Relaxed point defects in GaAl3Sb4 (P-43m)

Each is one defect in a periodic cell, named by the atoms that it adds and removes. Nearby atoms may have rearranged, and its site needn't be the most stable one. Unless it was free, the lattice is the bulk crystal's, which may come from another functional.

One Sb vacancy (Al18Ga6Sb23, charge +3), relaxed in r2SCAN+rVV10:
47
Lattice="-6.1463 -6.1463 6.1463 -6.1463 6.1463 6.1463 -6.1463 0 -12.2925" pbc="T T T"
Sb -7.727 -1.566 -10.705
Sb -7.704 1.469 -7.655
Al -8.9 -2.757 -6.451
Ga -6.093 0.04 -6.107
Al -9.24 3.048 -6.129
Sb -7.631 -1.501 -4.561
Sb -10.759 1.522 -4.612
Al -9.211 0.038 -3.081
Al -3.085 -0.022 -3.081
Al -12.274 3.05 -3.094
Al -6.136 3.062 -3.058
Al -12.604 -2.76 -2.765
Sb -16.86 -1.57 -1.575
Sb -7.637 -4.565 -1.503
Sb -10.687 -1.516 -1.512
Sb -4.614 -1.53 -1.532
Sb -13.793 1.471 -1.549
Sb -7.675 1.535 -1.534
Sb -10.808 4.595 -1.509
Al -9.21 -3.089 0.041
Ga -12.22 0.035 0.033
Ga -6.163 -0.021 -0.023
Al -9.194 3.065 0.009
Sb -13.78 -1.554 1.465
Sb -7.671 -1.533 1.53
Sb -4.658 1.518 1.51
Sb -7.68 4.628 1.527
Sb -10.74 -4.599 1.557
Sb -10.709 1.532 1.554
Al -6.144 -3.095 3.028
Al -3.133 0.024 3.048
Al -6.173 3.056 3.043
Al -9.195 -0.021 3.088
Al -12.237 3.056 3.065
Al -15.05 -0.296 3.367
Sb -7.713 -4.566 4.587
Sb -10.757 -1.533 4.605
Sb -4.685 -1.522 4.603
Sb -7.681 1.542 4.611
Ga -6.454 5.838 5.843
Ga -6.15 0.055 6.146
Al -9.242 3.055 6.128
Al -9.279 -3.096 6.155
Ga -12.274 -0.031 6.152
Sb -7.704 -1.513 7.611
Sb -10.772 1.528 7.656
Al -9.247 0.024 9.179

One Sb vacancy (Al18Ga6Sb23, charge -3), relaxed in r2SCAN+rVV10:
47
Lattice="-6.1463 -6.1463 6.1463 -6.1463 6.1463 6.1463 -6.1463 0 -12.2925" pbc="T T T"
Sb -7.548 -1.378 -10.828
Al -9.201 -0.144 -9.123
Sb -7.72 1.537 -7.651
Sb -10.673 -1.781 -7.508
Ga -6.23 -0.095 -6.175
Al -9.247 3.149 -6.154
Ga -12.252 -0.138 -6.109
Ga -11.882 -5.443 -5.771
Al -9.382 -3.723 -5.812
Sb -7.765 -1.693 -4.672
Sb -10.757 1.52 -4.617
Sb -4.699 1.539 -4.635
Sb -13.658 -1.774 -4.531
Al -11.954 -3.691 -3.215
Al -6.155 -3.072 -3.06
Al -15.275 -0.143 -3.076
Al -9.236 -0.09 -3.097
Al -3.088 0.041 -3.086
Al -12.291 3.141 -3.095
Sb -10.71 4.837 -1.735
Sb -7.739 -4.621 -1.591
Sb -10.809 -1.671 -1.607
Sb -13.799 1.528 -1.575
Sb -7.712 1.536 -1.578
Sb -4.587 -1.534 -1.527
Sb -16.986 -1.388 -1.43
Ga -12.319 -0.088 -0.07
Al -9.274 3.172 -0.121
Al -9.211 -3.071 -0.002
Ga -6.14 0.039 -0.005
Sb -7.654 -1.525 1.543
Sb -10.776 1.55 1.455
Sb -7.692 4.6 1.521
Sb -14.025 -1.314 1.587
Sb -4.585 1.502 1.603
Al -15.815 0.849 2.646
Al -12.406 -2.972 3.001
Al -6.127 -3.104 3.098
Al -9.222 0.041 3.057
Al -6.11 3.112 3.134
Sb -7.653 -4.652 4.625
Sb -10.773 -1.541 4.604
Sb -7.636 1.491 4.656
Al -9.186 -3.1 6.138
Ga -12.313 0.027 6.115
Al -9.131 3.125 6.198
Sb -10.683 1.503 7.676

One Sb vacancy (Al18Ga6Sb23, charge +1), relaxed in r2SCAN+rVV10:
47
Lattice="-6.1463 -6.1463 6.1463 -6.1463 6.1463 6.1463 -6.1463 0 -12.2925" pbc="T T T"
Sb -7.725 -1.576 -10.677
Al -9.238 -0.027 -9.117
Sb -7.617 1.54 -7.7
Sb -10.718 -1.655 -7.525
Ga -6.15 -0.043 -6.175
Ga -12.286 -0.024 -6.135
Al -9.173 3.082 -6.111
Al -9.276 -3.263 -5.852
Sb -13.712 -1.63 -4.578
Sb -7.666 -1.563 -4.575
Sb -10.756 1.525 -4.61
Sb -4.68 1.572 -4.625
Al -12.047 -3.209 -3.12
Al -15.287 -0.007 -3.083
Al -9.183 0.025 -3.071
Al -3.122 0.026 -3.1
Al -12.253 3.086 -3.025
Sb -10.706 4.787 -1.678
Sb -7.694 -4.593 -1.573
Sb -16.839 -1.561 -1.561
Sb -10.675 -1.555 -1.535
Sb -4.59 -1.529 -1.525
Sb -13.847 1.551 -1.464
Sb -7.662 1.563 -1.529
Al -9.224 3.157 -0.081
Al -9.172 -3.09 0.036
Ga -12.299 -0.05 -0.035
Ga -6.149 -0.008 -0.005
Sb -10.745 1.551 1.454
Sb -7.701 4.637 1.528
Sb -7.64 -1.544 1.566
Sb -13.926 -1.384 1.569
Sb -4.617 1.49 1.572
Al -15.577 0.468 2.808
Al -9.209 0.027 3.045
Al -6.077 -3.083 3.087
Al -12.346 -2.991 3.073
Al -12.242 3.06 3.082
Al -6.174 3.066 3.06
Sb -7.714 -4.564 4.588
Sb -10.731 -1.527 4.607
Sb -7.667 1.518 4.627
Ga -6.434 5.855 5.879
Ga -12.318 -0.024 6.103
Al -9.229 3.042 6.149
Al -9.234 -3.074 6.202
Sb -10.756 1.478 7.671

One Sb vacancy (Al18Ga6Sb23, charge -1), relaxed in r2SCAN+rVV10:
47
Lattice="-6.1463 -6.1463 6.1463 -6.1463 6.1463 6.1463 -6.1463 0 -12.2925" pbc="T T T"
Sb -7.724 -1.501 -10.685
Al -9.32 -0.174 -9.021
Sb -7.746 1.521 -7.702
Sb -10.716 -1.835 -7.372
Ga -6.11 -0.018 -6.265
Al -9.263 3.14 -6.173
Ga -12.296 -0.09 -6.099
Al -9.134 -3.584 -5.672
Ga -12.406 -5.57 -5.525
Sb -7.6 -1.584 -4.681
Sb -10.753 1.52 -4.622
Al -12.364 -3.552 -3.513
Al -9.189 -0.079 -3.147
Al -3.065 0.02 -3.058
Al -12.247 3.134 -3.069
Al -15.39 -0.025 -2.964
Sb -10.77 -1.816 -1.838
Sb -10.622 4.881 -1.835
Sb -7.689 1.509 -1.571
Sb -4.582 -1.515 -1.503
Sb -13.762 1.536 -1.526
Sb -17.044 -1.253 -1.235
Ga -12.216 -0.17 -0.211
Al -9.219 3.198 -0.156
Al -9.195 -3.097 -0.082
Ga -6.147 0.04 0.053
Sb -10.734 1.525 1.361
Sb -10.756 -4.61 1.494
Sb -7.672 -1.564 1.533
Sb -13.799 -1.495 1.464
Sb -7.679 4.622 1.532
Sb -4.629 1.533 1.692
Al -15.293 0.518 2.518
Al -12.313 -3.064 3.032
Al -9.21 0.041 3.014
Al -12.2 3.082 3.039
Al -6.151 -3.1 3.153
Al -6.135 3.204 3.226
Sb -13.778 1.544 4.529
Sb -10.783 -1.511 4.578
Sb -7.657 1.507 4.643
Sb -7.727 -4.595 4.687
Ga -12.302 0.012 6.125
Al -9.305 -3.058 6.168
Al -9.194 3.073 6.181
Sb -7.736 -1.58 7.728
Sb -10.754 1.522 7.708

One Sb vacancy (Al18Ga6Sb23, charge -2, atomic moments summing to 0.4 μB), relaxed in r2SCAN+rVV10:
47
Lattice="-6.1463 -6.1463 6.1463 -6.1463 6.1463 6.1463 -6.1463 0 -12.2925" pbc="T T T"
Sb -7.656 -1.463 -10.764
Al -9.258 -0.161 -9.075
Sb -7.718 1.532 -7.695
Sb -10.697 -1.806 -7.435
Ga -6.17 -0.042 -6.221
Al -9.245 3.14 -6.171
Ga -12.279 -0.114 -6.098
Al -9.224 -3.603 -5.74
Ga -12.147 -5.582 -5.637
Sb -7.671 -1.613 -4.663
Sb -10.751 1.523 -4.624
Sb -4.661 1.55 -4.641
Sb -13.744 -1.701 -4.537
Al -12.084 -3.651 -3.38
Al -9.216 -0.07 -3.108
Al -3.084 0.036 -3.07
Al -12.276 3.131 -3.087
Al -15.327 -0.095 -3.029
Sb -10.682 4.867 -1.79
Sb -10.785 -1.729 -1.701
Sb -7.698 1.532 -1.568
Sb -4.589 -1.523 -1.514
Sb -13.782 1.527 -1.548
Sb -17.012 -1.34 -1.351
Ga -12.268 -0.125 -0.122
Al -9.25 3.194 -0.14
Al -9.199 -3.078 -0.034
Ga -6.143 0.04 0.027
Sb -10.755 1.545 1.414
Sb -7.655 -1.547 1.546
Sb -13.939 -1.379 1.537
Sb -7.692 4.618 1.526
Sb -4.602 1.516 1.643
Al -15.601 0.707 2.547
Al -12.369 -3.001 3.019
Al -9.216 0.04 3.036
Al -6.135 -3.113 3.133
Al -12.254 3.078 3.069
Al -6.127 3.15 3.167
Sb -13.854 1.535 4.53
Sb -10.775 -1.524 4.597
Sb -7.647 1.495 4.648
Sb -7.684 -4.637 4.664
Ga -12.322 0.022 6.11
Al -9.233 -3.08 6.155
Al -9.177 3.084 6.182
Sb -10.725 1.503 7.688

One Sb vacancy (Al18Ga6Sb23, charge -4, atomic moments summing to 0.4 μB), relaxed in r2SCAN+rVV10:
47
Lattice="-6.1463 -6.1463 6.1463 -6.1463 6.1463 6.1463 -6.1463 0 -12.2925" pbc="T T T"
Sb -7.541 -1.419 -10.821
Al -9.171 -0.115 -9.147
Sb -7.631 1.565 -7.733
Sb -10.671 -1.703 -7.543
Ga -6.216 -0.087 -6.197
Al -9.201 3.098 -6.189
Ga -12.268 -0.1 -6.131
Al -9.538 -3.627 -5.715
Ga -11.746 -5.501 -5.631
Sb -7.774 -1.654 -4.673
Sb -10.759 1.53 -4.62
Sb -4.662 1.52 -4.632
Sb -13.684 -1.705 -4.541
Al -11.856 -3.609 -3.382
Al -6.185 -3.067 -3.064
Al -15.296 -0.113 -3.059
Al -9.234 -0.065 -3.083
Al -3.046 0.055 -3.052
Al -12.325 3.092 -3.053
Sb -10.706 4.768 -1.707
Sb -10.821 -1.645 -1.613
Sb -7.697 1.539 -1.556
Sb -4.587 -1.541 -1.533
Sb -13.886 1.559 -1.497
Sb -16.965 -1.425 -1.426
Ga -12.356 -0.087 -0.069
Al -9.285 3.141 -0.085
Al -9.22 -3.071 -0.029
Ga -6.131 0.025 0.001
Sb -7.663 -1.534 1.54
Sb -10.799 1.533 1.475
Sb -7.689 4.598 1.525
Sb -14.005 -1.378 1.591
Sb -4.571 1.51 1.581
Al -15.897 0.712 2.561
Al -12.376 -3.003 2.996
Al -6.13 -3.09 3.12
Al -9.232 0.032 3.057
Al -6.089 3.114 3.12
Sb -13.936 1.496 4.508
Sb -10.777 -1.541 4.607
Sb -7.65 1.516 4.631
Sb -7.587 -4.672 4.694
Al -9.165 -3.084 6.135
Ga -12.341 0.047 6.099
Al -9.147 3.117 6.208
Sb -10.715 1.508 7.681

One Ga vacancy (Al18Ga5Sb24, charge -3), loosely relaxed in r2SCAN+rVV10:
47
Lattice="-6.1463 -6.1463 6.1463 -6.1463 6.1463 6.1463 -6.1463 0 -12.2925" pbc="T T T"
Al -9.145 -0.103 -9.288
Sb -10.74 -1.542 -7.694
Sb -7.694 1.536 -7.71
Ga -6.16 0.005 -6.176
Al -9.284 3.107 -6.246
Al -9.286 -3.127 -6.074
Sb -13.654 4.734 -4.766
Sb -10.903 -4.736 -4.742
Sb -7.676 -1.539 -4.617
Sb -10.765 1.547 -4.618
Sb -4.611 1.526 -4.615
Al -12.231 -3.122 -3.13
Al -6.131 -3.053 -3.052
Al -9.223 0.011 -3.083
Al -12.385 3.099 -3.119
Al -3.001 0.088 -3.02
Sb -10.764 4.608 -1.563
Sb -10.77 -1.527 -1.538
Sb -4.56 -1.532 -1.525
Sb -13.866 1.533 -1.541
Sb -7.667 1.535 -1.529
Al -9.217 -3.058 -0.001
Ga -12.33 0.003 -0.015
Ga -6.104 0.005 0.007
Al -9.219 3.096 -0.001
Sb -13.873 -1.531 1.521
Sb -7.659 -1.527 1.532
Sb -10.767 1.533 1.525
Sb -4.564 1.534 1.533
Sb -7.67 4.605 1.559
Al -12.304 -3.052 3.049
Al -15.431 0.089 3.016
Al -6.201 -3.122 3.125
Al -9.207 0.011 3.076
Al -6.047 3.099 3.112
Sb -10.752 -1.538 4.611
Sb -13.822 1.525 4.615
Sb -7.667 1.548 4.611
Sb -7.527 -4.736 4.739
Sb -4.78 4.734 4.76
Al -9.145 -3.126 6.068
Ga -6.144 -0.025 6.142
Ga -12.274 0.001 6.171
Al -9.15 3.105 6.24
Sb -7.691 -1.542 7.69
Sb -10.74 1.536 7.704
Al -9.288 -0.102 9.282

One Ga vacancy (Al18Ga5Sb24, charge -2, atomic moments summing to 0.5 μB), relaxed in r2SCAN+rVV10:
47
Lattice="-6.1463 -6.1463 6.1463 -6.1463 6.1463 6.1463 -6.1463 0 -12.2925" pbc="T T T"
Al -9.137 -0.098 -9.297
Sb -10.734 -1.511 -7.7
Sb -7.674 1.513 -7.703
Sb -10.907 4.733 -7.504
Al -9.267 3.084 -6.25
Ga -6.122 0.006 -6.153
Al -9.243 -3.081 -6.133
Sb -10.892 -4.652 -4.782
Sb -13.842 -1.511 -4.593
Sb -7.669 -1.529 -4.615
Sb -10.755 1.546 -4.621
Sb -4.569 1.52 -4.574
Al -12.279 -3.106 -3.125
Al -6.137 -3.065 -3.062
Al -9.222 0.008 -3.078
Al -12.376 3.104 -3.148
Al -2.981 0.023 -2.972
Sb -13.856 1.538 -1.562
Sb -10.772 4.6 -1.57
Sb -4.583 -1.557 -1.504
Sb -10.767 -1.542 -1.545
Sb -7.664 1.529 -1.52
Al -9.215 -3.069 -0.001
Ga -12.328 0.005 -0.03
Ga -6.106 0.004 0.024
Al -9.218 3.091 -0.002
Sb -13.852 -1.553 1.498
Sb -7.662 -1.545 1.545
Sb -10.769 1.528 1.516
Sb -4.575 1.537 1.557
Sb -7.66 4.597 1.565
Al -15.453 0.027 2.966
Al -12.3 -3.064 3.056
Al -6.146 -3.109 3.121
Al -9.209 0.008 3.072
Al -6.055 3.102 3.141
Sb -10.758 -1.534 4.606
Sb -13.863 1.518 4.572
Sb -7.677 1.545 4.615
Sb -7.541 -4.656 4.778
Al -9.187 -3.082 6.132
Ga -12.309 -0.003 6.143
Ga -6.144 -0.01 6.144
Al -9.169 3.08 6.242
Sb -7.534 4.731 7.497
Sb -10.758 1.507 7.693
Al -9.298 -0.097 9.292

One Al vacancy (Al17Ga6Sb24, charge -3), loosely relaxed in r2SCAN+rVV10:
47
Lattice="-6.1463 -6.1463 6.1463 -6.1463 6.1463 6.1463 -6.1463 0 -12.2925" pbc="T T T"
Sb -7.67 -1.509 -10.756
Al -9.159 0.041 -9.125
Sb -7.515 1.686 -7.849
Sb -10.742 -1.534 -7.654
Ga -6.253 0.045 -6.211
Al -9.158 2.972 -6.207
Al -9.281 -3.172 -6.082
Ga -12.357 -0.07 -6.077
Sb -7.713 -1.527 -4.624
Sb -10.751 1.518 -4.618
Sb -13.668 -1.685 -4.46
Sb -10.929 -4.464 -4.447
Al -6.172 -3.063 -3.09
Al -3.074 0.039 -3.075
Al -12.294 3.058 -3.073
Al -9.284 -0.058 -3.002
Sb -10.908 -1.682 -1.686
Sb -7.716 -4.607 -1.548
Sb -16.865 -1.532 -1.526
Sb -4.617 -1.522 -1.539
Sb -13.836 1.52 -1.526
Sb -7.683 1.531 -1.534
Sb -10.766 4.637 -1.54
Al -9.281 -2.989 -0.061
Ga -12.23 -0.072 -0.076
Ga -6.134 0.027 0.023
Al -9.23 3.089 -0.009
Ga -18.33 0.041 0.055
Sb -10.77 -4.611 1.499
Sb -13.841 -1.532 1.506
Sb -7.681 -1.531 1.531
Sb -10.776 1.533 1.517
Sb -4.571 1.542 1.548
Sb -7.675 4.622 1.539
Al -15.425 0.044 2.976
Al -12.302 -3.064 3.052
Al -6.136 -3.067 3.093
Al -9.22 0.025 3.073
Al -6.12 3.083 3.088
Sb -7.67 -4.614 4.645
Sb -10.753 -1.533 4.616
Sb -7.664 1.536 4.626
Ga -12.301 0.023 6.125
Al -9.152 -2.989 6.208
Al -9.209 3.089 6.155
Sb -10.751 1.529 7.681
Al -9.148 -0.061 9.147

One Al vacancy (Al17Ga6Sb24, charge -2, atomic moments summing to 0.5 μB), loosely relaxed in r2SCAN+rVV10:
47
Lattice="-6.1463 -6.1463 6.1463 -6.1463 6.1463 6.1463 -6.1463 0 -12.2925" pbc="T T T"
Sb -7.68 -1.513 -10.752
Al -9.167 0.025 -9.12
Sb -7.523 1.68 -7.865
Sb -10.755 -1.549 -7.661
Ga -6.249 0.032 -6.233
Al -9.142 2.976 -6.217
Al -9.297 -3.171 -6.075
Ga -12.3 -0.04 -6.089
Sb -4.641 1.518 -4.65
Sb -7.71 -1.533 -4.643
Sb -10.742 1.557 -4.63
Sb -10.917 -4.469 -4.429
Sb -13.664 -1.59 -4.431
Al -6.172 -3.066 -3.102
Al -15.331 -0.017 -3.092
Al -9.249 -0.012 -3.069
Al -3.073 0.033 -3.074
Al -12.294 3.072 -3.072
Sb -10.903 -1.584 -1.707
Sb -16.869 -1.529 -1.505
Sb -4.618 -1.531 -1.548
Sb -7.678 1.531 -1.532
Sb -13.848 1.556 -1.522
Sb -10.755 4.631 -1.541
Al -9.31 -3.059 -0.102
Ga -12.293 -0.04 -0.063
Ga -6.139 0.009 0.015
Al -9.226 3.084 -0.004
Ga -18.341 0.034 0.075
Sb -13.828 -1.549 1.515
Sb -7.723 -1.546 1.491
Sb -10.771 1.52 1.511
Sb -7.671 4.614 1.548
Sb -4.588 1.517 1.567
Al -15.417 0.026 2.973
Al -12.275 -3.064 3.074
Al -6.161 -3.066 3.075
Al -9.218 0.013 3.072
Al -6.116 3.082 3.102
Sb -7.658 -4.622 4.65
Sb -13.845 1.515 4.579
Sb -7.666 1.525 4.631
Sb -10.712 -1.544 4.654
Ga -12.297 0.007 6.132
Al -9.211 3.085 6.151
Al -9.124 -3.049 6.255
Sb -10.759 1.533 7.677

One interstitial Sb atom (Al18Ga6Sb25, charge +1), relaxed in r2SCAN+rVV10:
49
Lattice="-6.1463 -6.1463 6.1463 -6.1463 6.1463 6.1463 -6.1463 0 -12.2925" pbc="T T T"
Al -9.111 0.086 -9.326
Sb -7.563 1.54 -7.711
Al -9.088 -2.857 -6.248
Al -9.132 2.993 -6.164
Ga -6.052 0.06 -6.137
Sb -13.019 -4.875 -5.415
Sb -7.598 -1.417 -4.611
Sb -10.726 1.521 -4.636
Sb -10.47 -4.207 -4.465
Al -6.131 -3.012 -3.079
Al -9.185 0.047 -3.064
Al -3.051 0.005 -3.078
Al -12.246 -2.87 -2.977
Al -12.211 2.917 -2.951
Sb -7.718 -4.549 -1.58
Sb -7.658 1.602 -1.564
Sb -10.759 4.647 -1.556
Sb -4.596 -1.495 -1.526
Sb -10.737 -1.375 -1.442
Sb -13.809 1.501 -1.419
Ga -6.15 0.06 -0.074
Al -9.207 -3.003 -0.023
Al -9.232 3.093 -0.031
Ga -12.294 0.026 0.128
Sb -4.569 1.548 1.413
Sb -10.693 -4.556 1.532
Sb -13.833 -1.554 1.536
Sb -7.669 -1.431 1.458
Sb -10.758 1.605 1.547
Sb -7.704 4.6 1.524
Al -6.029 -2.869 2.937
Al -15.36 0.003 3.045
Al -9.217 0.05 3.032
Al -6.137 3.004 2.965
Al -12.262 -3.04 3.061
Sb -7.811 -4.216 4.328
Sb -4.474 4.431 4.466
Sb -10.841 -1.385 4.564
Sb -4.566 -1.386 4.565
Sb -7.655 1.533 4.574
Al -9.309 -2.868 6.093
Ga -12.434 0.011 6.105
Al -9.356 2.907 6.063
Ga -6.16 0.029 6.152
Ga -6.236 5.062 6.227
Sb -10.891 1.476 7.646
Sb -7.716 -1.432 7.717
Sb -7.951 4.102 7.939
Al -9.249 0.137 9.243

One interstitial Sb atom (Al18Ga6Sb25, charge -1), relaxed in r2SCAN+rVV10:
49
Lattice="-6.1463 -6.1463 6.1463 -6.1463 6.1463 6.1463 -6.1463 0 -12.2925" pbc="T T T"
Sb -7.678 1.544 -7.787
Ga -6.177 0.074 -6.199
Al -9.213 3.033 -6.191
Al -9.372 -3.044 -6.148
Sb -11.821 -4.137 -5.592
Sb -7.712 -1.445 -4.708
Sb -10.805 1.567 -4.638
Sb -9.801 -4.065 -3.598
Al -3.229 -0.071 -3.248
Al -6.31 -3.065 -3.077
Al -12.284 -3.021 -3.094
Al -9.263 0.024 -3.108
Al -12.39 3.03 -3.069
Sb -4.702 -1.545 -1.598
Sb -7.711 1.543 -1.582
Sb -10.839 -1.403 -1.488
Sb -10.86 4.535 -1.496
Sb -13.913 1.555 -1.443
Al -9.22 -3.036 -0.09
Ga -6.175 0.009 -0.061
Al -9.269 3.022 -0.009
Ga -12.31 0.101 0.076
Sb -10.783 -4.554 1.42
Sb -4.625 1.574 1.393
Sb -13.806 -1.578 1.489
Sb -7.716 -1.493 1.487
Sb -7.708 4.559 1.496
Sb -10.807 1.594 1.616
Al -3.104 0.084 2.942
Al -12.28 -3.083 3.048
Al -6.166 3.011 3.001
Al -6.226 -3.033 3.071
Al -9.249 0.013 3.055
Al -15.23 -0.268 3.274
Sb -7.832 -4.726 4.41
Sb -4.621 -1.42 4.499
Sb -4.576 4.514 4.488
Sb -10.733 -1.55 4.598
Sb -7.711 1.543 4.588
Sb -13.719 1.41 4.762
Ga -6.334 5.833 5.889
Al -9.135 -3.07 6.083
Ga -6.169 0.023 6.105
Al -9.311 3.051 6.09
Ga -12.179 -0.08 6.257
Sb -7.728 -1.428 7.691
Sb -10.792 1.589 7.728
Sb -7.781 4.534 7.652
Al -9.252 0.09 9.232

One interstitial Sb atom (Al18Ga6Sb25, charge -3), loosely relaxed in r2SCAN+rVV10:
49
Lattice="-6.1463 -6.1463 6.1463 -6.1463 6.1463 6.1463 -6.1463 0 -12.2925" pbc="T T T"
Al -9.156 0.066 -9.222
Sb -10.692 -1.484 -7.701
Sb -7.686 1.652 -7.618
Ga -12.247 0.036 -6.185
Ga -6.123 0.03 -6.189
Al -9.35 -3.07 -6.013
Al -9.21 3.147 -6.046
Sb -7.681 -1.479 -4.666
Sb -10.776 1.564 -4.597
Sb -11.039 -4.15 -4.298
Al -6.147 -3.019 -3.142
Al -9.218 0.022 -3.094
Al -2.927 -0.029 -3.092
Al -12.375 3.047 -3.052
Al -5.825 2.903 -2.932
Al -12.449 -2.645 -2.811
Sb -4.559 -1.554 -1.633
Sb -7.621 1.503 -1.551
Sb -10.793 4.639 -1.62
Sb -10.71 -1.344 -1.36
Sb -13.928 1.519 -1.43
Ga -6.115 -0.115 -0.091
Al -9.263 3.086 -0.134
Al -9.185 -3.071 -0.037
Ga -12.322 0.029 0.197
Sb -15.963 -0.539 0.509
Sb -7.726 4.622 1.338
Sb -4.569 1.396 1.39
Sb -10.616 -4.708 1.498
Sb -7.674 -1.531 1.525
Sb -1.564 -1.543 1.509
Sb -10.707 1.61 1.547
Sb -13.461 -1.685 1.858
Al -6.308 2.895 2.678
Al -15.471 0.082 2.98
Al -6.099 -3.011 3.058
Al -9.221 -0.002 3.067
Sb -4.631 4.183 4.056
Sb -7.656 1.543 4.543
Sb -13.819 1.554 4.511
Sb -7.554 -4.619 4.607
Sb -10.599 -1.577 4.711
Ga -12.271 0.017 6.048
Ga -6.099 5.956 6.019
Al -9.208 3.072 6.099
Al -9.055 -3.111 6.235
Sb -10.795 1.58 7.617
Sb -7.718 -1.344 7.685
Al -9.366 0.02 9.226

One interstitial Sb atom (Al18Ga6Sb25, charge -2, atomic moments summing to 0.5 μB), loosely relaxed in r2SCAN+rVV10:
49
Lattice="-6.1463 -6.1463 6.1463 -6.1463 6.1463 6.1463 -6.1463 0 -12.2925" pbc="T T T"
Sb -10.665 -1.515 -7.685
Sb -7.598 1.498 -7.597
Ga -12.2 0.005 -6.159
Ga -6.006 -0.019 -6.173
Al -9.132 -2.988 -6.056
Al -9.146 3.199 -6.113
Sb -10.714 1.618 -4.654
Sb -13.801 -1.4 -4.577
Sb -7.564 -1.447 -4.587
Sb -10.717 -4.398 -4.47
Al -9.188 0.065 -3.105
Al -12.227 3.188 -3.126
Al -12.344 -2.961 -2.977
Al -6.084 -3.029 -3.049
Al -3.022 0.111 -3.011
Al -15.361 0.122 -2.848
Sb -10.628 4.656 -1.594
Sb -7.592 -4.537 -1.463
Sb -4.489 -1.583 -1.523
Sb -10.706 -1.463 -1.512
Sb -7.63 1.514 -1.524
Sb -13.682 1.69 -1.488
Sb -16.59 -0.373 -0.33
Ga -6.086 -0.093 -0.06
Al -9.205 -3.038 0.038
Ga -12.213 0.069 0.021
Al -9.186 3.067 -0.028
Sb -1.556 -1.499 1.531
Sb -7.754 4.69 1.483
Sb -10.745 -4.59 1.551
Sb -13.721 -1.452 1.598
Sb -7.657 -1.514 1.556
Sb -4.821 1.522 1.574
Sb -10.707 1.57 1.568
Al -3.073 0.095 3.034
Al -12.246 -3.055 3.116
Al -9.216 -0.021 3.11
Al -15.275 0.167 3.087
Al -6.195 -3.042 3.18
Al -6.462 3.303 3.311
Sb -3.893 3.695 3.672
Sb -10.737 -1.54 4.682
Sb -7.746 1.471 4.717
Sb -7.701 -4.532 4.761
Ga -6.776 5.205 5.155
Ga -12.268 0.004 6.189
Al -9.276 -3.069 6.316
Al -9.255 2.994 6.323
Sb -10.835 1.493 7.834

One interstitial Al atom (Al37Ga12Sb48, charge +3), relaxed in r2SCAN+rVV10:
97
Lattice="6.1463 12.2925 6.1463 6.1463 6.1463 -12.2925 -6.1463 12.2925 -6.1463" pbc="T T T"
Al 0.013 15.356 -15.358
Sb 1.511 16.916 -13.802
Al 3.052 9.23 -12.279
Ga -0.001 12.3 -12.292
Al 3.069 15.358 -12.302
Ga -0.012 18.444 -12.276
Al 3.086 21.516 -12.211
Sb 4.608 10.795 -10.783
Sb 1.53 13.837 -10.763
Sb -1.537 16.91 -10.767
Sb 4.593 16.888 -10.741
Sb 1.523 19.96 -10.747
Sb 4.641 23.077 -10.747
Al 3.055 6.16 -9.218
Al 6.072 9.231 -9.222
Al -3.071 12.307 -9.237
Al 3.054 12.29 -9.224
Al -0.01 15.369 -9.233
Al 6.171 15.376 -9.201
Al 3.09 18.455 -9.201
Al 0.027 21.527 -9.205
Al 6.144 21.515 -9.192
Al 3.087 24.573 -9.192
Sb 4.606 7.675 -7.667
Sb 1.526 10.764 -7.684
Sb -1.52 13.822 -7.686
Sb 4.59 13.846 -7.706
Sb 1.55 16.883 -7.694
Sb 7.678 16.925 -7.667
Sb 4.616 19.98 -7.664
Sb 1.537 23.06 -7.66
Sb 7.675 23.067 -7.672
Sb 4.618 26.13 -7.676
Sb 7.65 10.805 -7.642
Ga 0.137 18.573 -6.263
Al 3.059 9.223 -6.156
Ga 0.017 12.298 -6.158
Al -3.076 15.377 -6.219
Al 9.217 15.377 -6.155
Ga 0.001 6.154 -6.148
Al -3.065 9.209 -6.134
Al 3.09 15.38 -6.12
Ga 6.152 18.451 -6.137
Al 3.087 21.525 -6.138
Ga 6.032 12.426 -6.013
Sb -4.653 13.796 -4.652
Sb 1.53 7.691 -4.617
Sb 4.601 10.738 -4.601
Sb -1.509 10.77 -4.636
Sb 1.549 13.814 -4.625
Sb 7.72 13.844 -4.583
Sb 4.636 16.915 -4.612
Sb 10.747 16.897 -4.583
Sb -1.493 16.952 -4.644
Sb 1.564 19.991 -4.574
Sb 7.673 19.985 -4.608
Sb 4.621 23.068 -4.612
Al 0.014 3.084 -3.094
Al 3.068 6.143 -3.093
Al -0.01 9.212 -3.077
Al -3.069 12.221 -3.069
Al 3.094 12.308 -3.058
Al -3.067 15.357 -3.072
Al 0.084 15.369 -3.061
Al 6.155 15.379 -3.06
Al 3.102 18.426 -3.061
Al -0.008 21.524 -3.077
Al 6.138 21.517 -3.073
Sb 4.589 7.699 -1.56
Sb 1.554 10.74 -1.556
Sb 1.511 4.648 -1.539
Sb -1.547 7.688 -1.548
Sb -1.484 13.788 -1.486
Sb 4.63 13.834 -1.532
Sb 1.547 16.931 -1.506
Sb 7.681 16.921 -1.526
Sb -1.513 19.989 -1.515
Sb 4.617 19.984 -1.53
Sb 1.565 23.044 -1.547
Ga -0.013 6.175 -0.013
Al 3.096 9.23 0.022
Ga 6.158 12.305 0.004
Al 3.102 15.37 -0.003
Al 9.22 15.37 -0.009
Ga 0.016 18.459 0.016
Ga 0.149 12.156 0.147
Sb 1.521 7.696 1.517
Sb 4.628 10.781 1.529
Sb 7.685 13.839 1.526
Sb 4.622 16.922 1.528
Sb 1.544 19.979 1.544
Sb 1.559 13.865 1.557
Al 3.077 6.226 3.077
Al 3.082 12.278 3.081
Al 3.073 18.426 3.073
Sb 4.595 13.877 4.594
Ga 6.004 12.161 6.004
